Relaxed point defects in NaNbTeO6 (R3)

Each is one defect in a periodic cell, named by the atoms that it adds and removes. Nearby atoms may have rearranged, and its site needn't be the most stable one. Unless it was free, the lattice is the bulk crystal's, which may come from another functional.

One O vacancy (Na8Nb8O47Te8, charge +2), loosely relaxed in r2SCAN:
71
Lattice="-5.3756 -9.3108 0 -10.7512 0 0 -5.3756 -3.1036 -8.8688" pbc="T T T"
Nb -13.441 -7.754 -8.815
Nb -10.785 -3.123 -8.843
Nb -5.377 -3.096 -8.813
O -6.63 -4.302 -7.768
O -16.469 -10.82 -7.744
O -11.085 -10.815 -7.683
O -14.646 -8.842 -7.688
O -9.25 -8.757 -7.702
O -17.288 -8.234 -7.688
O -11.885 -8.249 -7.704
O -13.791 -6.156 -7.704
O -11.963 -4.179 -7.689
O -9.15 -3.719 -7.738
O -14.601 -3.593 -7.681
Te -16.115 -9.332 -6.6
Te -10.758 -9.284 -6.59
Te -13.453 -4.654 -6.599
Te -8.002 -4.481 -6.473
O -7.024 -5.868 -5.684
O -14.984 -10.47 -5.571
Na -13.441 -7.732 -5.582
O -10.342 -7.739 -5.558
O -9.601 -10.333 -5.531
O -17.602 -9.77 -5.524
O -12.254 -9.684 -5.487
O -15.736 -7.822 -5.499
O -12.32 -5.725 -5.52
O -14.969 -5.102 -5.533
O -9.542 -5.034 -5.541
O -13.095 -3.144 -5.513
O -7.458 -3.069 -5.474
Na -10.821 -3.109 -5.431
Na -5.214 -3.051 -5.411
Na -8.071 -7.843 -5.35
Nb -16.108 -6.227 -4.381
Nb -10.784 -6.22 -4.364
Nb -2.682 -1.548 -4.378
Nb -13.447 -10.815 -4.338
O -13.95 -9.257 -3.299
O -8.411 -9.262 -3.267
O -11.997 -7.366 -3.324
O -6.623 -7.265 -3.302
O -5.743 -4.61 -3.284
O -9.278 -2.659 -3.285
O -3.92 -2.639 -3.284
O -9.254 -6.705 -3.229
O -14.586 -6.649 -3.22
O -11.134 -4.619 -3.24
O -11.911 -2.043 -3.228
O -6.55 -1.997 -3.195
Te -13.468 -7.827 -2.213
Te -8.07 -7.758 -2.165
Te -10.758 -3.094 -2.151
Te -5.38 -3.105 -2.166
O -12.339 -8.924 -1.149
O -6.908 -8.814 -1.104
O -9.546 -8.243 -1.073
O -12.896 -6.323 -1.141
Na -10.596 -6.243 -1.059
O -7.721 -6.244 -1.09
O -9.651 -4.176 -1.071
O -4.209 -4.178 -1.059
O -6.863 -3.564 -1.084
O -10.348 -1.561 -1.1
O -4.978 -1.62 -1.067
Na -2.686 -1.487 -1.146
O -14.922 -8.112 -1.048
Na -5.449 -6.188 -1.05
O -12.293 -3.49 -1.018
Na -8.067 -1.622 -0.984
Nb -13.367 -4.875 -0.099

One O vacancy (Na8Nb8O47Te8), loosely relaxed in r2SCAN:
71
Lattice="-5.3756 -9.3108 0 -10.7512 0 0 -5.3756 -3.1036 -8.8688" pbc="T T T"
Nb -16.124 -12.382 -8.8
Nb -13.436 -7.746 -8.799
Nb -5.355 -3.093 -8.811
O -16.574 -10.69 -7.82
O -11.004 -10.694 -7.821
O -14.64 -8.832 -7.687
O -11.881 -8.185 -7.665
O -13.801 -6.136 -7.71
O -14.49 -3.546 -7.736
O -9.244 -3.44 -7.709
O -9.21 -8.702 -7.616
O -17.275 -8.108 -7.642
O -11.904 -4.179 -7.625
O -6.416 -4.078 -7.584
Te -8.088 -4.757 -6.7
Te -16.138 -9.29 -6.613
Te -10.748 -9.282 -6.599
Te -13.439 -4.647 -6.593
O -15.032 -10.46 -5.596
O -9.632 -10.418 -5.551
O -12.26 -9.821 -5.584
O -7.749 -3.26 -5.552
O -17.639 -9.733 -5.54
O -15.692 -7.831 -5.488
Na -13.407 -7.81 -5.465
O -10.37 -7.808 -5.481
O -12.38 -5.766 -5.477
O -9.682 -5.065 -5.478
O -14.978 -5.038 -5.54
O -13.045 -3.146 -5.495
Na -10.77 -3.107 -5.513
Na -5.444 -3.1 -5.531
O -6.938 -5.804 -5.406
Na -8.076 -7.798 -5.303
Nb -10.756 -6.177 -4.368
Nb -5.366 -6.213 -4.392
Nb -8.094 -1.66 -4.446
Nb -2.698 -1.558 -4.404
O -13.822 -9.355 -3.349
O -8.389 -9.255 -3.289
O -11.929 -7.384 -3.253
O -14.494 -6.705 -3.288
O -9.157 -6.679 -3.276
O -9.318 -2.716 -3.308
O -6.519 -2.111 -3.316
O -6.508 -7.325 -3.181
O -5.651 -4.668 -3.156
O -3.881 -2.63 -3.233
O -11.913 -2.053 -3.239
O -11.206 -4.685 -3.103
Te -13.441 -7.869 -2.25
Te -8.045 -7.754 -2.154
Te -5.376 -3.095 -2.15
Te -10.776 -3.1 -2.136
Na -2.734 -1.497 -1.29
O -9.591 -8.192 -1.152
O -12.361 -8.905 -1.114
O -14.928 -8.163 -1.145
O -12.994 -6.291 -1.09
Na -10.671 -6.235 -1.143
O -7.688 -6.241 -1.058
Na -5.395 -6.211 -1.121
O -9.654 -4.178 -1.053
O -6.887 -3.522 -1.087
O -10.334 -1.569 -1.116
O -5.001 -1.585 -1.08
O -6.976 -8.869 -1.046
O -4.223 -4.121 -0.977
O -12.3 -3.421 -0.974
Na -8.066 -1.577 -1.009
Nb -13.374 -4.822 -0.059

One O vacancy (Na8Nb8O47Te8, charge +1, atomic moments summing to 0.8 μB), loosely relaxed in r2SCAN:
71
Lattice="-5.3756 -9.3108 0 -10.7512 0 0 -5.3756 -3.1036 -8.8688" pbc="T T T"
Nb -13.441 -7.754 -8.808
Nb -10.767 -3.099 -8.822
Nb -5.364 -3.092 -8.817
O -16.519 -10.759 -7.776
O -11.044 -10.744 -7.763
O -14.64 -8.835 -7.681
O -17.277 -8.168 -7.668
O -11.883 -8.204 -7.678
O -13.797 -6.139 -7.717
O -14.53 -3.559 -7.716
O -9.187 -3.527 -7.718
O -9.224 -8.713 -7.641
O -11.921 -4.185 -7.649
O -6.475 -4.167 -7.629
Te -16.127 -9.311 -6.609
Te -10.754 -9.282 -6.598
Te -13.447 -4.651 -6.598
Te -8.056 -4.634 -6.581
O -15.011 -10.457 -5.577
O -9.621 -10.384 -5.544
O -17.623 -9.751 -5.535
O -12.257 -9.767 -5.544
O -15.715 -7.827 -5.493
Na -13.428 -7.787 -5.518
O -10.366 -7.783 -5.503
O -12.361 -5.758 -5.495
O -6.984 -5.847 -5.499
O -14.978 -5.067 -5.542
O -9.634 -5.052 -5.511
O -13.062 -3.151 -5.501
O -7.64 -3.19 -5.492
Na -10.791 -3.101 -5.486
Na -5.361 -3.079 -5.502
Na -8.081 -7.828 -5.334
Nb -16.112 -6.22 -4.389
Nb -10.77 -6.2 -4.368
Nb -8.083 -1.589 -4.393
Nb -2.693 -1.557 -4.4
O -13.871 -9.296 -3.337
O -8.398 -9.254 -3.286
O -11.944 -7.362 -3.26
O -14.529 -6.674 -3.263
O -9.194 -6.684 -3.259
O -9.296 -2.677 -3.283
O -6.529 -2.045 -3.256
O -6.543 -7.296 -3.213
O -11.171 -4.644 -3.177
O -5.698 -4.633 -3.228
O -3.895 -2.629 -3.249
O -11.916 -2.042 -3.228
Te -13.451 -7.847 -2.232
Te -8.058 -7.757 -2.16
Te -5.379 -3.101 -2.16
Te -10.769 -3.095 -2.143
Na -2.717 -1.499 -1.271
O -12.355 -8.918 -1.125
O -6.953 -8.856 -1.066
O -9.578 -8.216 -1.123
O -14.931 -8.138 -1.109
O -12.956 -6.312 -1.104
Na -10.643 -6.24 -1.134
O -7.705 -6.249 -1.065
Na -5.424 -6.198 -1.117
O -9.658 -4.18 -1.061
O -6.877 -3.546 -1.09
O -10.344 -1.565 -1.105
O -4.989 -1.607 -1.064
O -4.218 -4.156 -1.021
O -12.3 -3.452 -0.99
Na -8.07 -1.605 -0.979
Nb -13.372 -4.848 -0.078

One O vacancy (Na8Nb8O47Te8, charge +2), loosely relaxed in HSE06:
71
Lattice="-5.3756 -9.3108 0 -10.7512 0 0 -5.3756 -3.1036 -8.8688" pbc="T T T"
Nb -13.439 -7.755 -8.811
Nb -10.782 -3.127 -8.843
Nb -5.378 -3.097 -8.809
O -16.412 -10.825 -7.751
O -6.659 -4.257 -7.775
O -11.036 -10.821 -7.68
O -14.672 -8.789 -7.689
O -9.278 -8.706 -7.71
O -17.324 -8.27 -7.679
O -11.917 -8.294 -7.701
O -13.729 -6.16 -7.707
O -11.987 -4.126 -7.691
O -9.19 -3.797 -7.733
O -14.634 -3.641 -7.685
Te -16.115 -9.332 -6.602
Te -10.755 -9.284 -6.588
Te -13.452 -4.654 -6.601
Te -8.006 -4.483 -6.47
O -6.997 -5.85 -5.711
O -14.957 -10.431 -5.574
Na -13.438 -7.732 -5.578
O -10.387 -7.732 -5.557
O -9.57 -10.296 -5.534
O -17.586 -9.819 -5.532
O -12.225 -9.719 -5.471
O -15.781 -7.823 -5.493
O -12.29 -5.681 -5.52
O -14.95 -5.149 -5.54
O -9.517 -5.072 -5.527
O -13.145 -3.14 -5.515
O -7.502 -3.062 -5.471
Na -8.071 -7.845 -5.367
Na -10.826 -3.108 -5.43
Na -5.219 -3.05 -5.419
Nb -16.107 -6.23 -4.382
Nb -10.782 -6.216 -4.361
Nb -2.682 -1.55 -4.375
Nb -13.446 -10.814 -4.334
O -13.897 -9.261 -3.296
O -8.348 -9.265 -3.271
O -12.026 -7.31 -3.324
O -6.648 -7.211 -3.305
O -5.697 -4.609 -3.3
O -9.306 -2.616 -3.292
O -3.943 -2.587 -3.284
O -9.285 -6.752 -3.232
O -14.622 -6.689 -3.215
O -11.09 -4.628 -3.226
O -11.947 -2.097 -3.228
O -6.581 -2.035 -3.192
Te -13.465 -7.824 -2.208
Te -8.07 -7.757 -2.168
Te -5.381 -3.108 -2.172
Te -10.758 -3.094 -2.146
O -12.306 -8.883 -1.151
O -6.879 -8.769 -1.103
O -9.528 -8.288 -1.079
O -12.948 -6.312 -1.134
Na -10.594 -6.24 -1.058
O -7.77 -6.241 -1.089
Na -5.457 -6.193 -1.05
O -9.618 -4.135 -1.071
O -4.179 -4.145 -1.075
O -6.839 -3.612 -1.086
O -10.394 -1.551 -1.104
O -5.026 -1.62 -1.065
Na -2.687 -1.482 -1.136
O -14.897 -8.152 -1.036
O -12.262 -3.517 -0.99
Na -8.067 -1.622 -0.989
Nb -13.371 -4.867 -0.094

One O vacancy (Na8Nb8O47Te8, charge +1, atomic moments summing to 0.8 μB), loosely relaxed in HSE06:
71
Lattice="-5.3756 -9.3108 0 -10.7512 0 0 -5.3756 -3.1036 -8.8688" pbc="T T T"
Nb -13.44 -7.754 -8.803
Nb -10.762 -3.102 -8.818
Nb -5.368 -3.094 -8.812
O -16.468 -10.76 -7.785
O -10.978 -10.75 -7.764
O -14.666 -8.78 -7.682
O -11.916 -8.256 -7.68
O -17.315 -8.208 -7.662
O -13.736 -6.146 -7.72
O -14.564 -3.607 -7.716
O -9.221 -3.58 -7.716
O -9.25 -8.659 -7.647
O -11.946 -4.13 -7.65
O -6.511 -4.119 -7.637
Te -16.126 -9.312 -6.608
Te -10.75 -9.283 -6.6
Te -13.445 -4.655 -6.6
Te -8.061 -4.633 -6.575
O -14.982 -10.423 -5.58
O -9.588 -10.343 -5.544
O -17.605 -9.798 -5.539
O -12.23 -9.811 -5.542
O -15.762 -7.824 -5.49
Na -13.426 -7.787 -5.518
O -10.414 -7.78 -5.502
O -6.954 -5.813 -5.505
O -12.333 -5.719 -5.492
O -14.962 -5.112 -5.549
O -9.616 -5.093 -5.507
O -7.683 -3.182 -5.489
O -13.113 -3.146 -5.501
Na -10.792 -3.101 -5.486
Na -5.359 -3.077 -5.502
Na -8.08 -7.829 -5.339
Nb -16.113 -6.222 -4.387
Nb -10.768 -6.2 -4.366
Nb -8.081 -1.586 -4.389
Nb -2.692 -1.556 -4.391
O -13.813 -9.302 -3.341
O -8.336 -9.258 -3.289
O -11.971 -7.307 -3.258
O -14.56 -6.715 -3.261
O -9.224 -6.727 -3.26
O -9.321 -2.627 -3.289
O -3.92 -2.576 -3.251
O -6.564 -2.094 -3.256
O -6.567 -7.244 -3.216
O -11.12 -4.649 -3.175
O -5.636 -4.635 -3.237
O -11.95 -2.094 -3.228
Te -13.452 -7.851 -2.233
Te -8.057 -7.757 -2.164
Te -5.38 -3.101 -2.163
Te -10.767 -3.094 -2.142
Na -2.718 -1.495 -1.258
O -12.328 -8.881 -1.124
O -6.927 -8.815 -1.067
O -9.56 -8.257 -1.125
O -14.913 -8.182 -1.107
O -13.009 -6.306 -1.1
Na -10.641 -6.239 -1.131
O -7.756 -6.245 -1.064
Na -5.43 -6.201 -1.116
O -9.628 -4.141 -1.061
O -6.854 -3.592 -1.09
O -10.392 -1.561 -1.101
O -5.038 -1.605 -1.065
O -4.189 -4.115 -1.028
O -12.274 -3.487 -0.976
Na -8.07 -1.605 -0.984
Nb -13.379 -4.842 -0.074

One O vacancy (Na8Nb8O47Te8), loosely relaxed in HSE06:
71
Lattice="-5.3756 -9.3108 0 -10.7512 0 0 -5.3756 -3.1036 -8.8688" pbc="T T T"
Nb -16.123 -12.384 -8.798
Nb -13.437 -7.75 -8.798
Nb -5.359 -3.094 -8.809
O -16.527 -10.697 -7.819
O -10.944 -10.7 -7.82
O -14.663 -8.782 -7.685
O -11.912 -8.236 -7.667
O -13.743 -6.143 -7.715
O -14.523 -3.589 -7.737
O -9.271 -3.479 -7.709
O -9.236 -8.645 -7.618
O -17.309 -8.144 -7.635
O -11.928 -4.135 -7.629
O -6.451 -4.029 -7.595
Te -8.087 -4.749 -6.685
Te -16.138 -9.292 -6.613
Te -10.746 -9.284 -6.6
Te -13.44 -4.649 -6.596
O -15.002 -10.428 -5.598
O -12.236 -9.872 -5.586
O -14.965 -5.086 -5.552
O -9.599 -10.374 -5.549
O -17.617 -9.776 -5.537
O -15.738 -7.829 -5.485
Na -13.406 -7.811 -5.465
O -10.425 -7.808 -5.475
O -12.355 -5.729 -5.477
O -9.666 -5.098 -5.474
O -7.785 -3.252 -5.546
O -13.094 -3.141 -5.496
Na -10.772 -3.105 -5.515
Na -5.432 -3.101 -5.527
O -6.912 -5.764 -5.4
Na -8.077 -7.799 -5.319
Nb -10.756 -6.176 -4.367
Nb -5.368 -6.213 -4.39
Nb -8.092 -1.657 -4.44
Nb -2.695 -1.557 -4.398
O -13.771 -9.359 -3.356
O -8.339 -9.259 -3.291
O -14.521 -6.74 -3.288
O -9.183 -6.713 -3.278
O -9.334 -2.67 -3.31
O -6.553 -2.16 -3.315
O -11.95 -7.332 -3.242
O -6.53 -7.278 -3.182
O -5.589 -4.665 -3.167
O -3.905 -2.58 -3.236
O -11.943 -2.096 -3.237
O -11.161 -4.682 -3.111
Te -13.442 -7.875 -2.253
Te -8.048 -7.754 -2.158
Te -5.374 -3.096 -2.153
Te -10.775 -3.101 -2.136
Na -2.733 -1.496 -1.272
O -14.918 -8.207 -1.153
O -12.344 -8.874 -1.114
O -6.952 -8.834 -1.051
O -9.573 -8.23 -1.148
O -13.05 -6.291 -1.083
Na -10.669 -6.238 -1.141
O -7.737 -6.24 -1.057
Na -5.399 -6.215 -1.125
O -9.623 -4.14 -1.058
O -6.859 -3.569 -1.084
O -10.38 -1.566 -1.113
O -5.05 -1.582 -1.081
O -4.189 -4.078 -0.985
O -12.274 -3.458 -0.96
Na -8.067 -1.58 -1.008
Nb -13.378 -4.826 -0.061
